Relaxed point defects in Cu2GaAlS4 (I-4)

Each is one defect in a periodic cell, named by the atoms that it adds and removes. Nearby atoms may have rearranged, and its site needn't be the most stable one. Unless it was free, the lattice is the bulk crystal's, which may come from another functional.

One interstitial Ni atom (Al6Cu12Ga6NiS24, charge +2, atomic moments summing to 1.9 μB), loosely relaxed in r2SCAN:
49
Lattice="2.6538 -7.9615 -5.2451 2.6538 7.9615 -5.2451 7.9615 -2.6538 5.2451" pbc="T T T"
Cu 5.413 -2.532 -7.803
S 3.949 -4.027 -6.626
S 4.033 1.262 -6.626
S 6.71 -1.257 -6.538
Ga 5.334 -5.332 -5.257
Cu 2.772 2.554 -5.342
Cu 7.941 -2.641 -5.187
Ga 5.333 0.003 -5.222
Ga 10.579 0.011 -5.2
Cu 2.676 7.907 -5.205
S 3.989 3.994 -3.953
S 3.999 -6.638 -3.944
S 6.614 -3.987 -3.927
S 11.897 -4.027 -3.945
S 4 -1.346 -3.949
S 9.292 -1.338 -3.882
S 6.636 1.359 -3.918
Cu 2.68 0.024 -2.653
Al 5.337 -7.919 -2.641
Cu 2.68 -5.288 -2.64
Cu 7.989 -5.31 -2.634
Al 5.295 -2.669 -2.634
Al 10.601 -2.672 -2.613
Cu 7.948 0.008 -2.594
Al 5.28 2.634 -2.649
S 6.533 4.036 -1.383
S 6.651 -6.639 -1.322
S 3.994 -3.97 -1.322
S 9.302 -3.965 -1.314
S 6.609 -1.352 -1.334
S 1.326 -1.317 -1.349
S 4.014 1.328 -1.327
S 9.287 1.359 -1.301
S 9.211 -9.373 -1.222
Ga 2.684 -2.61 -0.052
Ga 7.85 2.755 -0.135
Cu 5.325 -5.3 -0.005
Cu 10.623 -5.32 -0.022
Ga 7.944 -2.656 -0.026
Cu 5.359 0.005 0.019
S 9.283 -6.629 1.318
S 6.663 -3.986 1.326
S 3.971 -1.299 1.311
S 9.241 -1.263 1.347
S 6.715 1.303 1.34
Ni 9.319 1.275 1.342
Al 7.994 -5.294 2.605
Cu 5.289 -2.66 2.577
Al 7.828 -0.138 2.763

One interstitial Ni atom (Al6Cu12Ga6NiS24, charge +1, atomic moments summing to 1 μB), loosely relaxed in r2SCAN:
49
Lattice="2.6538 -7.9615 -5.2451 2.6538 7.9615 -5.2451 7.9615 -2.6538 5.2451" pbc="T T T"
Cu 5.235 -2.647 -7.872
Al 7.982 -0.021 -7.862
S 3.997 -4.071 -6.554
S 6.65 -1.325 -6.573
S 3.999 1.34 -6.54
Ga 5.317 5.282 -5.25
Ga 5.387 -5.352 -5.197
Cu 7.968 -2.654 -5.242
Ga 5.324 -0.005 -5.246
Cu 2.661 2.657 -5.227
S 4.015 -1.369 -3.953
S 4.03 -6.642 -3.899
S 6.666 -3.983 -3.903
S 11.992 -3.849 -3.935
S 9.315 -1.33 -3.939
S 6.631 1.332 -3.933
S 3.995 3.976 -3.913
Ni 10.658 -5.361 -2.993
Cu 2.667 -5.301 -2.622
Cu 8.085 -5.337 -2.635
Al 5.314 -2.676 -2.63
Al 10.642 -2.569 -2.607
Cu 2.678 -0.034 -2.645
Cu 7.971 -0.004 -2.642
Al 5.318 2.645 -2.647
Cu 7.966 5.29 -2.625
S 6.64 -1.36 -1.352
S 3.998 1.336 -1.357
S 9.299 -9.312 -1.304
S 6.654 -6.658 -1.339
S 4.012 -3.974 -1.32
S 9.313 -3.91 -1.318
S 1.346 -1.377 -1.347
S 9.33 1.322 -1.349
S 6.615 3.962 -1.332
Cu 10.633 -5.319 -0.079
Cu 5.22 -0.107 -0.105
Cu 0.136 0.054 -0.078
Ga 7.976 2.639 -0.108
Ga 7.977 -7.964 -0.006
Cu 5.331 -5.331 -0.014
Ga 7.922 -2.642 0.037
S 9.3 -6.63 1.294
S 6.649 -4.015 1.326
S 3.962 -1.35 1.331
S 9.293 -1.341 1.314
S 6.603 1.162 1.294
Al 7.986 -5.323 2.595
Al 7.97 -0.093 2.635

One interstitial Ni atom (Al16Cu32Ga16NiS64), relaxed in r2SCAN:
129
Lattice="0 -10.6154 -10.4902 -10.6154 0 -10.4902 10.6154 0 -10.4902" pbc="T T T"
S -1.336 -9.276 -27.529
Ga 0 -10.605 -26.233
S -4.003 -9.27 -24.899
S 1.309 -9.273 -24.906
S -1.296 -6.646 -24.914
Cu 2.657 -10.611 -23.614
Al 0.002 -7.961 -23.607
S -6.621 -9.267 -22.306
S -1.316 -9.273 -22.315
S 3.999 -9.27 -22.309
S -3.984 -6.656 -22.327
S 1.317 -6.654 -22.31
S -1.305 -3.973 -22.348
Cu -0.001 -10.612 -20.992
Ga -2.648 -7.962 -20.991
Ga 2.657 -7.963 -20.992
Cu -0.004 -5.306 -20.999
S -9.258 -9.293 -19.651
S -3.959 -9.299 -19.67
S 1.351 -9.301 -19.668
S 6.653 -9.292 -19.669
S -6.663 -6.634 -19.653
S -1.344 -6.628 -19.671
S 3.958 -6.62 -19.668
S -4.068 -4.129 -19.684
S 1.339 -3.994 -19.667
S -1.257 -1.186 -19.668
Ni -2.642 -2.694 -18.817
Al 7.987 -10.58 -18.369
Cu -5.301 -7.965 -18.365
Cu 0.001 -7.963 -18.377
Cu 5.309 -7.956 -18.376
Al -2.676 -5.329 -18.38
Al 2.649 -5.307 -18.371
Cu -5.25 -2.651 -18.366
Cu -0.039 -2.654 -18.369
Al 2.652 -0.012 -18.357
S -6.651 -9.308 -17.069
S -1.336 -9.309 -17.07
S 3.966 -9.303 -17.071
S -9.265 -6.615 -17.068
S 1.345 -6.621 -17.07
S 6.647 -6.613 -17.07
S -6.633 -3.995 -17.058
S -1.334 -4.049 -17.061
S 3.965 -3.997 -17.074
S -3.963 -1.259 -17.062
S 1.331 -1.313 -17.056
S -3.961 -6.643 -17.043
Ga -5.309 -10.613 -15.752
Cu 2.655 -7.963 -15.753
Ga 5.306 -5.304 -15.758
Cu -2.65 -2.657 -15.801
Cu 2.656 -2.654 -15.752
Ga 5.284 -10.6 -15.718
Cu -7.956 -7.962 -15.743
Cu -2.638 -7.974 -15.735
Cu 7.952 -7.948 -15.735
Ga -5.298 -5.319 -15.747
Ga 0.03 -5.322 -15.715
S -4.006 -9.277 -14.423
S 1.307 -9.28 -14.428
S -1.299 -6.652 -14.407
S -6.608 -6.647 -14.416
S 4.002 -6.644 -14.429
S -9.297 -3.974 -14.431
S -3.998 -3.962 -14.432
S 1.321 -3.96 -14.407
S 6.612 -3.966 -14.431
S -6.623 -1.344 -14.408
S -1.305 -1.345 -14.433
S 3.996 -1.331 -14.429
Cu 7.96 -5.311 -13.151
Cu -2.647 -10.612 -13.148
Cu 2.658 -10.604 -13.128
Al -5.303 -7.961 -13.117
Al 0.008 -7.967 -13.12
Al 5.303 -7.959 -13.123
Cu -7.958 -5.31 -13.125
Cu -2.653 -5.3 -13.132
Cu 2.652 -5.32 -13.128
Al -5.303 -2.658 -13.122
Al 0.001 -2.647 -13.122
Al 5.3 -2.65 -13.141
Cu -2.648 -0.006 -13.133
S 6.619 -1.339 -11.855
S -1.317 -9.272 -11.831
S -3.985 -6.651 -11.823
S 1.318 -6.657 -11.815
S -6.615 -3.97 -11.821
S -1.311 -3.96 -11.825
S 3.971 -3.944 -11.84
S -9.278 -1.365 -11.839
S -3.99 -1.348 -11.824
S 1.313 -1.338 -11.821
Cu 0.11 -10.545 -10.595
Cu 5.195 -5.394 -10.612
Ga 7.96 -2.66 -10.582
Ga -2.653 -7.962 -10.5
Ga 2.655 -7.964 -10.495
Cu -5.299 -5.312 -10.501
Cu 0.004 -5.303 -10.505
Ga -7.955 -2.67 -10.497
Ga -2.651 -2.654 -10.503
Ga 2.653 -2.638 -10.495
Cu -5.304 -0.004 -10.505
Cu 5.319 -0.005 -10.507
S -1.344 -6.622 -9.179
S -3.956 -3.991 -9.177
S 1.356 -3.993 -9.18
S -6.659 -1.315 -9.18
S -1.347 -1.315 -9.177
S 3.973 -1.314 -9.174
Cu 0.003 -7.954 -7.877
Al -2.65 -5.307 -7.878
Al 2.662 -5.296 -7.868
Cu -5.307 -2.652 -7.886
Cu 0.005 -2.654 -7.887
Al -2.653 0 -7.879
Al 2.66 0 -7.882
S -1.332 -4.002 -6.58
S -3.969 -1.308 -6.579
S 1.347 -1.311 -6.583
Ga 0.009 -5.311 -5.261
Cu -2.649 -2.655 -5.265
Cu 2.661 -2.653 -5.263
Ga 0.005 -0.004 -5.269
S -1.299 -1.341 -3.94
Al 0.012 -2.659 -2.652
